Relaxed point defects in MgAsK (P4/nmm)

Each is one defect in a periodic cell, named by the atoms that it adds and removes. Nearby atoms may have rearranged, and its site needn't be the most stable one. Unless it was free, the lattice is the bulk crystal's, which may come from another functional.

K in place of one As atom (As15K17Mg16, charge -4), relaxed in r2SCAN+rVV10:
48
Lattice="0 9.0615 -7.6994 9.0615 0 -7.6994 -9.0615 0 -7.6994" pbc="T T T"
K -1.315 7.747 -20.304
K 1.119 5.715 -18.221
As -5.609 7.872 -17.057
As -1.178 3.443 -17.045
As -1.133 7.929 -16.822
As 3.382 7.939 -16.846
Mg -1.102 5.613 -15.485
Mg 3.378 5.617 -15.502
Mg 5.707 7.946 -15.503
Mg -3.45 7.957 -15.486
Mg -0.938 1.11 -15.342
Mg 1.148 3.207 -15.35
Mg 1.136 7.891 -15.325
Mg -7.937 8.121 -15.344
As -3.4 5.66 -14.051
As 1.144 5.661 -13.968
As 5.666 5.663 -14.031
K -5.647 3.414 -12.753
K -1.154 7.906 -12.751
K 1.165 1.143 -12.706
K 3.416 7.911 -12.731
K -1.324 3.578 -12.607
K 3.586 3.596 -12.605
K -5.48 7.736 -12.606
K -3.34 1.114 -10.525
K 5.616 1.141 -10.521
K 1.144 5.609 -10.522
K -3.397 5.663 -10.525
K 5.673 5.663 -10.507
K 1.124 1.125 -9.873
As -5.574 3.479 -9.434
As -1.214 7.844 -9.427
As -1.116 3.379 -9.142
As 3.396 3.391 -9.135
Mg -3.44 3.377 -7.802
Mg 5.712 3.364 -7.789
Mg -1.109 5.706 -7.801
Mg 3.369 5.707 -7.793
Mg -5.85 1.155 -7.665
Mg -1.172 1.134 -7.622
Mg 3.433 1.125 -7.631
Mg 1.13 3.432 -7.628
As -3.41 1.143 -6.265
As 5.663 1.12 -6.272
As 1.126 5.665 -6.27
As 1.133 1.131 -6.227
K -1.146 3.416 -5.029
K 1.132 1.128 -2.802

K in place of one As atom (As15K17Mg16, charge +3, atomic moments summing to 0.4 μB), relaxed in r2SCAN+rVV10:
48
Lattice="0 9.0615 -7.6994 9.0615 0 -7.6994 -9.0615 0 -7.6994" pbc="T T T"
K -1.393 7.579 -20.192
K 1.167 5.769 -18.237
As -1.138 3.419 -16.959
As -5.649 7.922 -16.944
As -1.105 7.932 -16.853
As 3.417 7.926 -16.803
Mg 1.143 3.571 -15.694
Mg -3.383 3.429 -15.386
Mg 3.415 5.647 -15.393
Mg -5.649 5.672 -15.403
Mg -1.147 5.674 -15.41
Mg -3.391 7.928 -15.423
Mg 5.681 7.894 -15.379
Mg 1.143 7.878 -15.335
As 5.661 5.628 -13.96
As -3.409 5.695 -13.956
As 1.122 5.515 -13.92
K 0.506 1.218 -13.011
K -5.666 3.408 -12.628
K 3.587 3.547 -12.588
K -5.492 7.777 -12.59
K -1.132 7.949 -12.636
K 3.4 7.912 -12.628
K -1.433 3.77 -12.461
K 5.517 1.123 -10.575
K -3.321 1.126 -10.513
K 1.166 5.558 -10.527
K 5.632 5.637 -10.431
K -3.44 5.693 -10.417
K 1.209 1.118 -9.978
As -5.645 3.397 -9.236
As -1.106 3.381 -9.151
As -1.135 7.897 -9.248
As 3.417 3.387 -9.118
Mg 7.691 1.128 -8.102
Mg 1.145 7.761 -7.974
Mg -5.539 1.127 -7.912
Mg -1.151 1.125 -7.66
Mg -3.385 3.39 -7.721
Mg -1.141 5.64 -7.712
Mg 3.478 1.13 -7.614
Mg 1.147 3.434 -7.642
As -3.486 1.13 -6.245
As 1.156 1.127 -6.236
As 5.873 1.133 -6.206
As 1.124 5.788 -6.227
K -1.126 3.37 -4.942
K 1.162 1.126 -2.894

K in place of one As atom (As15K17Mg16, charge +1, atomic moments summing to 0.4 μB), loosely relaxed in r2SCAN+rVV10:
48
Lattice="0 9.0615 -7.6994 9.0615 0 -7.6994 -9.0615 0 -7.6994" pbc="T T T"
K -1.338 7.563 -20.241
K 1.166 5.708 -18.216
As -1.214 3.497 -17.097
As -5.65 7.919 -16.964
As -1.093 7.95 -16.894
As 3.433 7.912 -16.787
Mg 1.031 3.376 -15.586
Mg -1.144 5.666 -15.489
Mg -3.401 7.949 -15.462
Mg 3.383 5.609 -15.41
Mg 5.719 7.926 -15.402
Mg 1.144 7.866 -15.335
As 5.664 5.622 -14
As -3.405 5.698 -13.996
As 1.102 5.546 -13.939
K 0.407 1.237 -12.778
K 3.412 7.894 -12.67
K -5.646 3.426 -12.64
K 3.548 3.468 -12.636
K -5.488 7.788 -12.585
K -1.142 7.937 -12.647
K -1.41 3.772 -12.535
K 5.576 1.132 -10.55
K -3.392 1.123 -10.48
K 1.168 5.63 -10.494
K 5.588 5.661 -10.496
K -3.434 5.686 -10.4
K 1.271 1.096 -9.951
As -5.678 3.366 -9.201
As -1.096 3.375 -9.195
As -1.114 7.924 -9.229
As 3.411 3.387 -9.137
Mg 7.898 1.228 -8.001
Mg -3.397 3.355 -7.75
Mg 5.698 3.429 -7.756
Mg -1.109 5.651 -7.752
Mg 1.174 7.946 -7.78
Mg -5.714 1.084 -7.702
Mg -1.136 1.125 -7.681
Mg 1.152 3.427 -7.655
Mg 3.395 5.69 -7.735
Mg 3.501 1.133 -7.602
As -3.405 1.122 -6.264
As 1.167 1.121 -6.241
As 5.85 1.151 -6.218
As 1.132 5.717 -6.244
K -1.132 3.372 -4.994
K 1.168 1.125 -2.857

K in place of one As atom (As15K17Mg16, charge -1, atomic moments summing to 0.5 μB), relaxed in r2SCAN+rVV10:
48
Lattice="0 9.0615 -7.6994 9.0615 0 -7.6994 -9.0615 0 -7.6994" pbc="T T T"
K -1.185 7.876 -20.388
K 1.073 5.761 -18.258
As -1.265 3.477 -17.125
As -5.583 7.804 -17.113
As 3.368 7.886 -16.845
As -1.162 7.891 -16.744
Mg 0.996 3.337 -15.637
Mg 3.374 5.605 -15.453
Mg 5.692 7.975 -15.45
Mg -1.174 5.577 -15.432
Mg -3.476 7.889 -15.428
Mg -1.016 1.271 -15.35
Mg 1.108 7.824 -15.298
Mg -7.792 8.057 -15.339
As 5.701 5.693 -14.056
As -3.451 5.61 -13.988
As 1.13 5.487 -13.924
K 1.699 1.78 -12.834
K -5.681 3.381 -12.676
K -1.194 7.863 -12.651
K 3.428 7.929 -12.73
K -1.395 3.481 -12.582
K -5.58 7.686 -12.583
K 3.852 3.811 -12.45
K -3.301 1.064 -10.553
K 5.781 5.787 -10.56
K 5.658 1.092 -10.482
K 1.105 5.657 -10.482
K -3.393 5.671 -10.409
K 1.003 0.982 -10.025
As -5.669 3.384 -9.278
As 3.327 3.325 -9.243
As -1.162 3.362 -9.157
As -1.087 7.972 -9.168
Mg -5.719 0.999 -7.907
Mg -3.441 3.367 -7.759
Mg 5.631 3.369 -7.826
Mg 3.371 5.634 -7.824
Mg -1.079 5.688 -7.756
Mg 3.378 1.104 -7.688
Mg 1.11 3.374 -7.692
Mg -1.223 1.102 -7.603
As 5.625 1.16 -6.293
As 1.162 5.627 -6.294
As -3.549 1.13 -6.224
As 1.093 1.086 -6.229
K -1.121 3.422 -5.032
K 1.094 1.081 -2.829

K in place of one As atom (As15K17Mg16, charge -3, atomic moments summing to 0.5 μB), relaxed in r2SCAN+rVV10:
48
Lattice="0 9.0615 -7.6994 9.0615 0 -7.6994 -9.0615 0 -7.6994" pbc="T T T"
K -1.326 7.737 -20.302
K 1.12 5.687 -18.226
As -1.162 3.426 -17.026
As -5.633 7.895 -17.029
As 3.383 7.943 -16.88
As -1.132 7.93 -16.843
Mg -1.103 5.614 -15.488
Mg 3.375 5.623 -15.512
Mg -3.447 7.957 -15.486
Mg 5.704 7.955 -15.506
Mg -0.971 1.108 -15.328
Mg 1.161 3.243 -15.35
Mg 1.133 7.889 -15.333
Mg -7.95 8.085 -15.329
As 5.663 5.665 -14.055
As -3.402 5.657 -14.048
As 1.143 5.661 -13.966
K 1.191 1.152 -12.691
K -5.649 3.41 -12.743
K -1.151 7.906 -12.741
K 3.413 7.914 -12.721
K -1.326 3.58 -12.627
K 3.598 3.61 -12.612
K -5.474 7.721 -12.626
K -3.366 1.118 -10.528
K 5.653 1.139 -10.519
K 1.14 5.641 -10.522
K -3.391 5.663 -10.503
K 5.669 5.667 -10.503
K 1.115 1.122 -9.863
As -5.595 3.461 -9.412
As -1.188 7.866 -9.398
As -1.12 3.38 -9.17
As 3.389 3.385 -9.168
Mg -3.438 3.372 -7.805
Mg 5.706 3.363 -7.796
Mg -1.105 5.701 -7.803
Mg 3.366 5.702 -7.797
Mg -5.815 1.161 -7.656
Mg -1.174 1.131 -7.626
Mg 3.431 1.128 -7.64
Mg 1.13 3.428 -7.637
As -3.408 1.14 -6.257
As 5.657 1.125 -6.269
As 1.129 5.655 -6.266
As 1.132 1.129 -6.234
K -1.145 3.413 -5.019
K 1.131 1.13 -2.789

Mg in place of one As atom (As15K16Mg17, charge +1), relaxed in r2SCAN+rVV10:
48
Lattice="0 9.0615 -7.6994 9.0615 0 -7.6994 -9.0615 0 -7.6994" pbc="T T T"
K -1.234 7.835 -20.241
K 1.128 5.789 -18.219
As -1.187 3.438 -16.984
As -5.639 7.898 -16.97
As -1.153 7.918 -16.796
As 3.404 7.907 -16.773
Mg 1.113 3.437 -15.664
Mg -3.392 3.415 -15.396
Mg -1.158 5.644 -15.395
Mg 3.402 5.648 -15.372
Mg -5.654 5.677 -15.391
Mg -3.42 7.909 -15.387
Mg 5.666 7.915 -15.374
Mg 1.119 7.894 -15.341
As 1.121 5.527 -13.949
As -3.404 5.659 -13.909
As 5.655 5.664 -13.893
Mg 1.163 1.118 -13.476
K -5.661 3.411 -12.639
K -1.159 7.913 -12.638
K 3.386 7.927 -12.646
K -1.24 3.497 -12.536
K 3.496 3.495 -12.524
K -5.534 7.796 -12.5
K -3.274 1.134 -10.524
K 5.521 1.127 -10.521
K 1.118 5.527 -10.518
K 5.655 5.669 -10.463
K -3.406 5.661 -10.433
K 1.136 1.131 -10.081
As -5.631 3.436 -9.261
As -1.186 7.89 -9.263
As -1.158 3.411 -9.083
As 3.398 3.411 -9.094
Mg -5.597 1.133 -7.967
Mg 7.882 1.141 -7.961
Mg 1.121 7.87 -7.966
Mg -3.418 3.414 -7.672
Mg -1.158 5.677 -7.675
Mg -1.175 1.13 -7.642
Mg 3.42 1.135 -7.644
Mg 1.125 3.429 -7.645
As -3.536 1.13 -6.251
As 5.786 1.137 -6.254
As 1.128 5.795 -6.252
As 1.122 1.133 -6.204
K -1.147 3.4 -4.945
K 1.12 1.135 -2.865

Mg in place of one As atom (As15K16Mg17, charge -3), relaxed in r2SCAN+rVV10:
48
Lattice="0 9.0615 -7.6994 9.0615 0 -7.6994 -9.0615 0 -7.6994" pbc="T T T"
K -1.22 7.838 -20.273
K 1.128 5.708 -18.202
As -1.177 3.442 -16.992
As -5.614 7.878 -16.997
As 3.401 7.925 -16.852
As -1.139 7.92 -16.837
Mg -1.117 5.637 -15.442
Mg 3.386 5.64 -15.45
Mg -3.424 7.943 -15.442
Mg 1.133 7.924 -15.378
Mg 5.686 7.94 -15.449
Mg -1.024 1.121 -15.34
Mg 1.138 3.29 -15.339
Mg -7.932 8.035 -15.339
As -3.397 5.662 -13.972
As 1.138 5.71 -13.96
As 5.665 5.662 -13.968
Mg 1.133 1.132 -13.493
K -5.656 3.404 -12.703
K -1.141 7.92 -12.702
K 3.4 7.926 -12.694
K -1.209 3.475 -12.578
K 3.485 3.489 -12.573
K -5.585 7.85 -12.578
K -3.347 1.122 -10.503
K 5.618 1.137 -10.503
K 1.141 5.612 -10.503
K -3.397 5.663 -10.508
K 5.666 5.66 -10.506
K 1.134 1.131 -10.21
As -5.604 3.452 -9.322
As -1.187 7.87 -9.321
As -1.134 3.397 -9.15
As 3.408 3.403 -9.137
Mg -1.136 1.131 -7.676
Mg 3.404 1.13 -7.678
Mg -3.419 3.384 -7.749
Mg 1.135 3.399 -7.678
Mg 5.692 3.38 -7.741
Mg -1.118 5.683 -7.749
Mg 3.386 5.687 -7.744
Mg -5.771 1.139 -7.642
As -3.353 1.135 -6.258
As 5.619 1.127 -6.258
As 1.132 5.615 -6.259
As 1.134 1.131 -6.223
K -1.132 3.399 -4.994
K 1.134 1.131 -2.729

One As vacancy (As31K32Mg32, charge +3), relaxed in r2SCAN+rVV10:
95
Lattice="9.0615 9.0615 -7.6994 9.0615 -9.0615 -7.6994 -9.0615 9.0615 -7.6994" pbc="T T T"
K 7.804 7.804 -20.29
K 5.662 5.661 -18.158
K 10.194 5.65 -18.147
K 5.65 10.194 -18.147
As 7.919 3.396 -16.865
As 12.469 3.396 -16.865
As 3.396 7.919 -16.865
As 7.932 7.932 -16.886
As 3.396 12.469 -16.865
As 3.383 3.382 -16.849
Mg 3.686 1.132 -15.629
Mg 16.702 1.132 -15.63
Mg 1.132 3.686 -15.629
Mg 1.133 16.702 -15.63
Mg 7.947 1.132 -15.421
Mg 12.442 1.133 -15.421
Mg 5.718 3.442 -15.367
Mg 10.194 3.401 -15.389
Mg 14.67 3.442 -15.368
Mg 3.443 5.718 -15.367
Mg 7.946 5.677 -15.409
Mg 12.442 5.677 -15.41
Mg 1.133 7.946 -15.421
Mg 5.677 7.946 -15.409
Mg 10.194 7.927 -15.402
Mg 3.401 10.194 -15.389
Mg 7.927 10.194 -15.402
Mg 1.133 12.442 -15.421
Mg 5.678 12.441 -15.41
Mg 3.442 14.67 -15.368
As 5.612 1.132 -13.911
As 10.194 1.132 -13.932
As 14.776 1.132 -13.91
As 1.133 5.612 -13.91
As 5.684 5.683 -13.922
As 10.194 5.666 -13.942
As 1.132 10.194 -13.932
As 5.666 10.194 -13.942
As 1.133 14.776 -13.911
K 7.937 7.937 -12.652
K 3.522 -1.258 -12.592
K 7.94 -1.13 -12.629
K 12.448 -1.13 -12.629
K 7.939 3.393 -12.629
K 12.448 3.394 -12.629
K -1.258 3.522 -12.591
K 3.523 3.523 -12.592
K -1.13 7.939 -12.629
K 3.393 7.939 -12.629
K -1.13 12.448 -12.629
K 3.394 12.448 -12.629
K 10.195 -3.275 -10.568
K 10.194 5.538 -10.569
K -3.274 10.194 -10.569
K 5.539 10.193 -10.569
K 5.666 -3.4 -10.458
K 10.195 1.133 -10.475
K -3.4 5.666 -10.458
K 5.666 5.666 -10.457
K 1.134 10.195 -10.475
K 5.678 1.132 -10.447
K 1.132 5.678 -10.447
K 1.134 1.133 -10.341
As 3.395 -1.13 -9.187
As 7.932 -1.143 -9.165
As -1.13 3.395 -9.187
As 3.395 3.395 -9.188
As 7.932 3.407 -9.165
As -1.142 7.931 -9.165
As 3.407 7.931 -9.165
As 7.944 -5.679 -9.15
As -5.678 7.944 -9.15
As 7.944 7.943 -9.15
Mg 7.885 -3.344 -7.668
Mg 5.649 -1.116 -7.71
Mg 3.4 1.132 -7.703
Mg 7.925 1.132 -7.689
Mg 1.133 3.399 -7.703
Mg 5.65 3.38 -7.71
Mg -1.115 5.649 -7.71
Mg 3.38 5.65 -7.71
Mg 7.884 5.609 -7.668
Mg -3.343 7.884 -7.668
Mg 1.133 7.925 -7.689
Mg 5.609 7.884 -7.668
As 1.133 1.133 -6.255
As 5.642 -3.378 -6.224
As 5.66 1.132 -6.243
As -3.378 5.642 -6.224
As 5.642 5.642 -6.223
As 1.132 5.66 -6.243
K 3.388 -1.125 -4.953
K -1.125 3.388 -4.952
K 3.388 3.388 -4.952
K 1.133 1.132 -2.865

As in place of one Mg atom (As33K32Mg31, charge +3), relaxed in r2SCAN+rVV10:
96
Lattice="9.0615 9.0615 -7.6994 9.0615 -9.0615 -7.6994 -9.0615 9.0615 -7.6994" pbc="T T T"
K 7.904 7.885 -20.305
K 5.704 5.687 -18.192
K 10.208 5.661 -18.157
K 5.667 10.193 -18.169
As 7.924 3.41 -16.883
As 3.399 7.858 -16.861
As 7.934 7.928 -16.877
As 3.399 12.529 -16.861
As 3.399 3.207 -16.774
As 12.461 3.391 -16.84
Mg 7.986 1.131 -15.529
Mg 16.935 1.132 -15.528
As 3.399 1.131 -15.399
Mg 12.46 1.132 -15.408
Mg 10.198 3.414 -15.382
Mg 1.048 3.483 -15.399
Mg 5.75 3.483 -15.399
Mg 7.963 5.696 -15.399
Mg 1.117 7.931 -15.415
Mg 5.68 7.931 -15.415
Mg 3.399 10.193 -15.389
Mg 1.117 12.455 -15.415
Mg 1.048 16.904 -15.398
Mg 3.399 5.719 -15.269
Mg 3.399 14.667 -15.268
As 1.323 1.132 -14.023
As 5.474 1.132 -14.025
As 1.139 10.193 -13.958
As 5.658 10.193 -13.957
As 10.124 1.132 -13.936
As 14.795 1.131 -13.936
As 1.12 5.657 -13.915
As 5.677 5.657 -13.915
As 10.195 5.668 -13.919
As 1.12 14.729 -13.915
K 3.398 -1.195 -12.573
K 7.954 -1.176 -12.607
K 12.46 -1.137 -12.628
K -1.158 3.439 -12.607
K 7.953 3.439 -12.607
K 12.46 3.4 -12.628
K 3.398 3.458 -12.574
K -1.131 7.939 -12.64
K 7.925 7.938 -12.64
K 3.398 7.96 -12.598
K -1.13 12.446 -12.641
K 3.398 12.425 -12.597
K 5.652 -3.401 -10.457
K 10.154 -3.374 -10.49
K 10.193 1.132 -10.469
K -3.355 5.637 -10.491
K 10.154 5.637 -10.49
K 1.146 5.665 -10.458
K 5.653 5.665 -10.457
K -3.335 10.194 -10.524
K 1.166 10.194 -10.5
K 5.632 10.193 -10.499
K 1.147 1.133 -10.431
K 5.652 1.133 -10.43
As 7.935 -5.651 -9.183
As 3.399 -1.135 -9.173
As 7.924 -1.134 -9.178
As -1.127 3.396 -9.178
As 3.399 3.398 -9.173
As 7.925 3.396 -9.179
As -1.137 7.914 -9.183
As 7.935 7.915 -9.182
As 3.399 7.934 -9.14
As -5.662 8.118 -9.073
Mg 5.661 -5.648 -7.683
Mg 3.398 -3.386 -7.691
Mg 7.896 -3.365 -7.699
Mg 1.141 -1.125 -7.699
Mg 5.655 -1.125 -7.699
Mg -1.12 1.131 -7.708
Mg 3.399 1.132 -7.7
Mg 7.917 1.132 -7.708
Mg -3.381 3.393 -7.715
Mg 1.142 3.388 -7.7
Mg 5.656 3.388 -7.7
Mg -1.098 5.628 -7.699
Mg 7.896 5.628 -7.7
Mg 3.398 5.65 -7.691
Mg -3.311 7.842 -7.699
Mg 1.136 7.911 -7.683
Mg 5.661 7.911 -7.683
As 5.663 -3.394 -6.22
As 1.132 1.132 -6.226
As 5.665 1.132 -6.225
As -3.384 5.667 -6.215
As 1.134 5.657 -6.22
As 5.664 5.657 -6.221
K 3.398 -1.121 -4.968
K 3.398 3.383 -4.968
K -1.135 3.385 -4.941
K 1.072 1.132 -2.823

Mg in place of one K atom (As32K31Mg33, charge +1), relaxed in r2SCAN+rVV10:
96
Lattice="9.0615 9.0615 -7.6994 9.0615 -9.0615 -7.6994 -9.0615 9.0615 -7.6994" pbc="T T T"
K 8.002 8.004 -20.296
K 5.684 5.685 -18.16
K 10.195 5.693 -18.171
K 5.69 10.196 -18.172
As 3.404 3.405 -16.859
As 7.936 3.418 -16.858
As 12.451 3.417 -16.858
As 3.416 7.937 -16.858
As 8.042 8.046 -16.853
As 3.416 12.453 -16.858
Mg 3.399 1.133 -15.4
Mg 7.929 1.133 -15.386
Mg 12.457 1.133 -15.387
Mg 16.987 1.132 -15.4
Mg 1.132 3.401 -15.399
Mg 5.664 3.403 -15.39
Mg 10.193 3.386 -15.394
Mg 3.402 5.664 -15.389
Mg 7.958 5.659 -15.38
Mg 12.432 5.658 -15.38
Mg 1.131 7.929 -15.386
Mg 5.656 7.958 -15.379
Mg 3.383 10.195 -15.393
Mg 5.655 12.431 -15.379
Mg 1.131 12.459 -15.386
Mg 1.131 16.988 -15.399
Mg 10.197 7.869 -15.261
Mg 7.864 10.195 -15.252
As 1.131 1.133 -13.934
As 5.663 1.133 -13.928
As 10.192 1.133 -13.923
As 14.723 1.132 -13.929
As 10.193 5.635 -13.875
As 1.133 5.664 -13.927
As 5.689 5.69 -13.948
As 1.131 10.194 -13.922
As 5.631 10.194 -13.872
As 1.131 14.724 -13.928
K 3.319 -1.055 -12.592
K 7.92 -1.116 -12.614
K 12.465 -1.116 -12.615
K -1.06 3.321 -12.595
K 3.319 3.318 -12.592
K 7.921 3.381 -12.614
K 12.465 3.38 -12.615
K -1.118 7.921 -12.615
K 3.379 7.92 -12.613
K 7.896 7.895 -12.559
K -1.118 12.467 -12.615
K 3.378 12.468 -12.613
K 5.641 -3.376 -10.459
K 5.635 1.133 -10.47
K 10.193 1.133 -10.463
K -3.378 5.642 -10.46
K 1.132 5.636 -10.471
K 5.641 5.641 -10.46
K 1.132 10.195 -10.464
K 10.195 -3.378 -10.435
K 10.194 5.645 -10.436
K -3.379 10.195 -10.436
K 5.643 10.195 -10.436
Mg 1.102 1.136 -9.506
As 7.921 -5.657 -9.159
As 7.91 -1.125 -9.158
As 3.289 -1.026 -9.152
As -1.021 3.283 -9.152
As 3.285 3.289 -9.153
As 7.909 3.39 -9.158
As -5.658 7.922 -9.159
As -1.127 7.91 -9.158
As 3.388 7.91 -9.159
As 7.921 7.922 -9.159
Mg 5.661 -5.659 -7.69
Mg 7.924 -3.397 -7.69
Mg 5.667 -1.105 -7.679
Mg 7.939 1.132 -7.693
Mg 5.667 3.369 -7.68
Mg -5.66 5.663 -7.689
Mg -1.105 5.669 -7.68
Mg 3.369 5.669 -7.681
Mg 7.923 5.661 -7.691
Mg -3.398 7.924 -7.69
Mg 1.131 7.942 -7.694
Mg 5.66 7.923 -7.691
Mg 3.455 1.132 -7.568
Mg 1.135 3.459 -7.559
As 5.638 -3.374 -6.245
As 1.132 1.133 -6.215
As 5.689 1.132 -6.175
As -3.373 5.637 -6.247
As 5.637 5.637 -6.247
As 1.131 5.692 -6.174
K 3.427 -1.164 -4.861
K -1.166 3.43 -4.858
K 3.429 3.428 -4.861
K 1.133 1.134 -2.749

One As vacancy (As31K32Mg32, charge +2, atomic moments summing to 0.2 μB), relaxed in r2SCAN+rVV10:
95
Lattice="9.0615 9.0615 -7.6994 9.0615 -9.0615 -7.6994 -9.0615 9.0615 -7.6994" pbc="T T T"
K 7.838 7.839 -20.305
K 5.662 5.662 -18.165
K 10.193 5.653 -18.157
K 5.653 10.193 -18.157
As 3.386 3.386 -16.863
As 7.92 3.395 -16.871
As 12.468 3.395 -16.872
As 3.395 7.92 -16.871
As 7.931 7.931 -16.886
As 3.395 12.468 -16.872
Mg 3.55 1.133 -15.541
Mg 16.839 1.133 -15.542
Mg 1.132 3.549 -15.541
Mg 1.132 16.839 -15.541
Mg 7.935 1.133 -15.419
Mg 12.454 1.133 -15.419
Mg 5.694 3.421 -15.387
Mg 10.194 3.4 -15.4
Mg 14.694 3.421 -15.388
Mg 3.421 5.694 -15.387
Mg 7.939 5.671 -15.411
Mg 12.449 5.671 -15.413
Mg 1.133 7.935 -15.419
Mg 5.67 7.939 -15.411
Mg 10.194 7.927 -15.408
Mg 3.4 10.194 -15.4
Mg 7.927 10.194 -15.408
Mg 5.671 12.449 -15.413
Mg 1.133 12.453 -15.419
Mg 3.421 14.694 -15.388
As 5.616 1.132 -13.919
As 10.194 1.133 -13.939
As 14.773 1.133 -13.919
As 1.133 5.615 -13.919
As 5.673 5.673 -13.934
As 10.194 5.665 -13.944
As 1.133 10.194 -13.938
As 5.665 10.194 -13.943
As 1.133 14.773 -13.919
K 7.931 7.931 -12.654
K 3.489 -1.226 -12.608
K 7.937 -1.132 -12.636
K 12.45 -1.132 -12.635
K 7.937 3.396 -12.636
K 12.45 3.397 -12.636
K -1.226 3.489 -12.608
K 3.489 3.489 -12.607
K -1.132 7.937 -12.636
K 3.396 7.937 -12.635
K -1.132 12.45 -12.635
K 3.396 12.451 -12.636
K 5.665 -3.399 -10.466
K 10.195 -3.327 -10.529
K 5.675 1.133 -10.457
K 10.195 1.133 -10.476
K 10.194 5.592 -10.53
K -3.399 5.665 -10.466
K 1.133 5.674 -10.457
K 5.666 5.666 -10.465
K -3.326 10.195 -10.53
K 1.133 10.195 -10.476
K 5.592 10.194 -10.53
K 1.134 1.134 -10.397
As 7.941 -5.675 -9.163
As 3.396 -1.131 -9.188
As 7.932 -1.141 -9.172
As -1.131 3.396 -9.188
As 3.397 3.397 -9.188
As 7.932 3.406 -9.172
As -5.676 7.941 -9.163
As -1.141 7.932 -9.172
As 3.406 7.932 -9.172
As 7.94 7.94 -9.163
Mg 7.906 -3.367 -7.688
Mg 5.656 -1.122 -7.713
Mg 3.4 1.133 -7.709
Mg 7.927 1.133 -7.7
Mg 1.133 3.4 -7.708
Mg 5.657 3.388 -7.713
Mg 7.906 5.633 -7.688
Mg -1.122 5.656 -7.713
Mg 3.388 5.657 -7.713
Mg -3.367 7.906 -7.688
Mg 1.133 7.927 -7.7
Mg 5.633 7.906 -7.688
As 1.133 1.133 -6.254
As 5.653 -3.388 -6.237
As 5.662 1.133 -6.245
As -3.388 5.653 -6.237
As 1.133 5.662 -6.244
As 5.654 5.654 -6.235
K 3.394 -1.13 -4.956
K -1.13 3.395 -4.955
K 3.394 3.395 -4.955
K 1.133 1.133 -2.847

As in place of one Mg atom (As33K32Mg31, charge +2, atomic moments summing to 0.5 μB), relaxed in r2SCAN+rVV10:
96
Lattice="9.0615 9.0615 -7.6994 9.0615 -9.0615 -7.6994 -9.0615 9.0615 -7.6994" pbc="T T T"
K 7.903 7.898 -20.319
K 5.694 5.689 -18.178
K 10.205 5.665 -18.159
K 5.665 10.193 -18.163
As 7.925 3.405 -16.879
As 12.461 3.394 -16.855
As 3.399 7.886 -16.866
As 7.934 7.93 -16.871
As 3.399 12.501 -16.866
As 3.399 3.314 -16.811
Mg 7.974 1.132 -15.486
Mg 16.946 1.132 -15.486
As 3.399 1.132 -15.399
Mg 12.46 1.132 -15.404
Mg 10.201 3.408 -15.392
Mg 1.07 3.462 -15.399
Mg 5.727 3.461 -15.399
Mg 7.952 5.685 -15.399
Mg 1.123 7.934 -15.406
Mg 5.674 7.934 -15.405
Mg 3.399 10.194 -15.394
Mg 1.123 12.453 -15.406
Mg 1.07 16.926 -15.399
Mg 3.399 5.708 -15.312
Mg 3.399 14.679 -15.312
As 1.218 1.132 -13.986
As 5.579 1.132 -13.987
As 10.153 1.132 -13.932
As 14.768 1.132 -13.931
As 1.126 5.659 -13.918
As 5.671 5.659 -13.918
As 10.197 5.667 -13.926
As 1.138 10.194 -13.942
As 5.66 10.194 -13.942
As 1.126 14.729 -13.918
K 3.398 -1.164 -12.604
K 7.955 -1.164 -12.62
K 12.46 -1.134 -12.635
K -1.158 3.427 -12.62
K 3.398 3.427 -12.605
K 7.956 3.427 -12.621
K 12.46 3.397 -12.635
K -1.135 7.938 -12.639
K 7.93 7.938 -12.638
K 3.398 7.954 -12.61
K -1.135 12.449 -12.638
K 3.397 12.432 -12.609
K 5.655 -3.397 -10.459
K 10.165 -3.372 -10.479
K 10.196 1.133 -10.463
K -3.367 5.636 -10.478
K 10.165 5.636 -10.478
K 1.143 5.661 -10.46
K 5.655 5.661 -10.46
K -3.368 10.194 -10.493
K 1.16 10.195 -10.488
K 5.638 10.194 -10.488
K 1.144 1.133 -10.436
K 5.655 1.132 -10.437
As 7.934 -5.656 -9.18
As 3.399 -1.13 -9.17
As 7.925 -1.131 -9.172
As -1.128 3.395 -9.172
As 3.399 3.395 -9.17
As 7.925 3.395 -9.172
As -1.137 7.921 -9.179
As 3.399 7.933 -9.156
As 7.934 7.921 -9.18
As -5.663 8.012 -9.111
Mg 5.659 -5.654 -7.692
Mg 3.399 -3.392 -7.7
Mg 7.907 -3.376 -7.699
Mg 1.139 -1.128 -7.699
Mg 5.658 -1.127 -7.699
Mg -1.126 1.132 -7.699
Mg 3.399 1.132 -7.699
Mg 7.924 1.132 -7.699
Mg -3.387 3.391 -7.706
Mg 1.139 3.392 -7.699
Mg 5.658 3.392 -7.699
Mg -1.11 5.64 -7.699
Mg 7.907 5.64 -7.699
Mg 3.399 5.657 -7.7
Mg -3.334 7.864 -7.699
Mg 1.139 7.918 -7.693
Mg 5.658 7.918 -7.692
As 5.662 -3.394 -6.227
As 1.136 1.132 -6.229
As 5.661 1.132 -6.229
As -3.39 5.667 -6.218
As 1.135 5.659 -6.227
As 5.662 5.658 -6.227
K 3.398 -1.125 -4.962
K 3.397 3.387 -4.962
K -1.131 3.387 -4.939
K 1.104 1.132 -2.793
